Relaxed structures: Fm-3m BaO(100) on Pbam Bi2Al4O9(001)

4 cells of BaO(100) on 1 of Bi2Al4O9(001), with [01-1] along [100]; the film is strained by +3.9% and −1.4% in the plane and −0.7% along its normal. The learned potential PET-MAD placed the film on the substrate, for up to three pairs of terminations. DFT then relaxed up to 6 Å on each side of the interface, with the rest of the substrate held and the rest of the film rigid, and the same atoms of each slab alone.

The interface (32 Al, 28 Ba, 16 Bi and 100 O atoms), relaxed in r2SCAN+rVV10:
176
Lattice="7.6954 0 0 0 8.1016 0 0 0 56" pbc="T T F"
O 4.895 3.66 7.472
O 6.647 7.711 7.471
Bi 4.872 1.595 7.593
Bi 6.675 5.645 7.597
O 6.567 1.714 8.894
O 3.259 2.251 8.861
O 4.977 5.763 8.894
O 0.592 6.307 8.86
Al 7.449 0.026 9.035
Al 4.092 4.074 9.034
O 1 0.72 10.166
O 2.845 4.769 10.164
Al 2.677 1.298 10.254
Al 1.171 5.353 10.254
Al 6.632 2.748 10.361
O 5.025 3.432 10.43
Al 4.911 6.797 10.362
O 6.516 7.486 10.43
O 0.109 4.003 10.498
O 3.732 8.045 10.504
Al 0.004 0.007 11.691
O 2.818 2.42 11.657
Al 3.842 4.057 11.69
O 1.028 6.472 11.658
O 6.767 1.679 11.771
O 4.777 5.726 11.77
O 1.102 0.554 13.146
Bi 5.132 1.337 13.146
Bi 1.285 2.713 13.146
O 4.949 3.496 13.146
O 2.746 4.605 13.146
Bi 6.411 5.388 13.146
Bi 2.563 6.764 13.146
O 6.594 7.547 13.146
Al 0 0 14.623
O 6.722 1.67 14.566
O 2.874 2.381 14.566
Al 3.848 4.051 14.623
O 4.821 5.721 14.566
O 0.974 6.432 14.566
O 3.848 0 15.984
O 1.058 0.706 15.984
Al 2.703 1.313 15.984
Al 6.551 2.737 15.984
O 4.905 3.345 15.984
O 0 4.051 15.984
O 2.79 4.757 15.984
Al 1.145 5.364 15.984
Al 4.992 6.788 15.984
O 6.638 7.396 15.984
Al 0 0 17.345
Al 3.848 4.051 17.345
O 6.722 1.67 17.401
O 2.874 2.381 17.401
O 4.821 5.721 17.401
O 0.974 6.432 17.401
O 1.102 0.554 18.822
Bi 5.132 1.337 18.822
Bi 1.285 2.713 18.822
O 4.949 3.496 18.822
O 2.746 4.605 18.822
Bi 6.411 5.388 18.822
Bi 2.563 6.764 18.822
O 6.594 7.547 18.822
O 6.722 1.67 20.243
O 2.874 2.381 20.243
O 4.821 5.721 20.243
O 0.974 6.432 20.243
Al 0 0 20.299
Al 3.848 4.051 20.299
O 3.848 0 21.66
O 1.058 0.706 21.66
Al 2.703 1.313 21.66
Al 6.551 2.737 21.66
O 4.905 3.345 21.66
O 0 4.051 21.66
O 2.79 4.757 21.66
Al 1.145 5.364 21.66
Al 4.992 6.788 21.66
O 6.638 7.396 21.66
Al 0 0 23.021
Al 3.848 4.051 23.021
O 6.722 1.67 23.078
O 2.874 2.381 23.078
O 4.821 5.721 23.078
O 0.974 6.432 23.078
O 1.095 0.549 24.489
Bi 5.135 1.328 24.492
Bi 1.309 2.698 24.533
O 4.96 3.492 24.492
O 2.753 4.6 24.49
Bi 6.409 5.378 24.492
Bi 2.539 6.748 24.532
O 6.583 7.542 24.492
Al 7.677 0.002 25.944
O 2.935 2.367 25.921
Al 3.867 4.053 25.944
O 0.915 6.418 25.922
O 6.672 1.64 25.967
O 4.872 5.692 25.967
O 1.154 0.709 27.243
O 2.695 4.76 27.244
Al 2.825 1.297 27.344
O 7.692 3.959 27.329
Al 1.024 5.348 27.344
O 3.852 8.008 27.334
Al 6.502 2.669 27.445
O 4.88 3.362 27.378
Al 5.043 6.719 27.447
O 6.664 7.413 27.378
Al 0.088 0.124 28.572
Al 3.761 4.173 28.572
O 3.003 2.358 28.823
O 0.846 6.41 28.822
O 6.814 1.644 28.86
O 4.732 5.692 28.861
Bi 1.211 2.773 29.873
Bi 2.637 6.823 29.874
O 1.145 0.561 30.026
O 2.704 4.611 30.026
Ba 3.913 1.039 31.985
Ba 7.622 5.093 31.979
O 1.814 2.666 32.055
O 2.026 6.714 32.054
Ba 7.444 0.81 32.189
Ba 4.092 4.859 32.193
O 5.755 2.841 32.367
O 5.779 6.894 32.367
O 3.821 0.94 34.7
O 0.017 4.991 34.697
Ba 1.896 2.903 34.767
Ba 1.947 6.953 34.767
O 0.032 0.833 34.885
Ba 5.796 2.913 34.903
O 3.806 4.883 34.886
Ba 5.745 6.964 34.903
Ba 3.845 0.873 37.582
Ba 7.693 0.873 37.582
O 1.921 2.898 37.582
O 5.769 2.898 37.582
Ba 3.845 4.924 37.582
Ba 7.693 4.924 37.582
O 1.921 6.949 37.582
O 5.769 6.949 37.582
O 3.845 0.873 40.322
O 7.693 0.873 40.322
Ba 1.921 2.898 40.322
Ba 5.769 2.898 40.322
O 3.845 4.924 40.322
O 7.693 4.924 40.322
Ba 1.921 6.949 40.322
Ba 5.769 6.949 40.322
Ba 3.845 0.873 43.062
Ba 7.693 0.873 43.062
O 1.921 2.898 43.062
O 5.769 2.898 43.062
Ba 3.845 4.924 43.062
Ba 7.693 4.924 43.062
O 1.921 6.949 43.062
O 5.769 6.949 43.062
Ba 1.926 2.902 45.819
Ba 5.774 2.902 45.819
Ba 1.926 6.952 45.819
Ba 5.774 6.952 45.819
O 3.835 0.874 45.878
O 7.683 0.874 45.878
O 3.835 4.924 45.878
O 7.683 4.924 45.878
O 1.914 2.888 48.389
O 5.762 2.888 48.389
O 1.914 6.938 48.389
O 5.762 6.938 48.389
Ba 3.844 0.871 48.517
Ba 7.692 0.871 48.517
Ba 3.844 4.922 48.517
Ba 7.692 4.922 48.517

The strained slab of Fm-3m BaO(100) alone (28 Ba and 28 O atoms), relaxed in r2SCAN+rVV10:
56
Lattice="7.6954 0 0 0 8.1016 0 0 0 30.24" pbc="T T F"
Ba 3.846 0.872 6.935
Ba 7.693 0.874 6.935
Ba 3.84 4.924 6.935
Ba 7.687 4.923 6.934
O 1.925 2.855 7.062
O 5.776 2.855 7.062
O 1.929 6.906 7.063
O 5.773 6.906 7.061
O 3.846 0.874 9.556
O 7.693 0.871 9.557
Ba 1.918 2.902 9.631
Ba 5.765 2.9 9.632
O 3.845 4.921 9.557
O 7.692 4.925 9.555
Ba 1.919 6.953 9.631
Ba 5.768 6.951 9.632
Ba 0.001 0.875 12.386
Ba 3.849 0.875 12.386
O 1.925 2.901 12.386
O 5.773 2.901 12.386
Ba 0.001 4.926 12.386
Ba 3.849 4.926 12.386
O 1.925 6.952 12.386
O 5.773 6.952 12.386
O 0.001 0.875 15.127
O 3.849 0.875 15.127
Ba 1.925 2.901 15.127
Ba 5.773 2.901 15.127
O 0.001 4.926 15.127
O 3.849 4.926 15.127
Ba 1.925 6.952 15.127
Ba 5.773 6.952 15.127
Ba 0.001 0.875 17.867
Ba 3.849 0.875 17.867
O 1.925 2.901 17.867
O 5.773 2.901 17.867
Ba 0.001 4.926 17.867
Ba 3.849 4.926 17.867
O 1.925 6.952 17.867
O 5.773 6.952 17.867
Ba 1.93 2.904 20.623
Ba 5.778 2.904 20.623
Ba 1.93 6.955 20.623
Ba 5.778 6.955 20.623
O 3.838 0.876 20.683
O 7.686 0.876 20.683
O 3.838 4.927 20.683
O 7.686 4.927 20.683
O 1.918 2.89 23.193
O 5.766 2.89 23.193
O 1.918 6.941 23.193
O 5.766 6.941 23.193
Ba 0 0.874 23.321
Ba 3.848 0.874 23.321
Ba 0 4.924 23.321
Ba 3.848 4.924 23.321
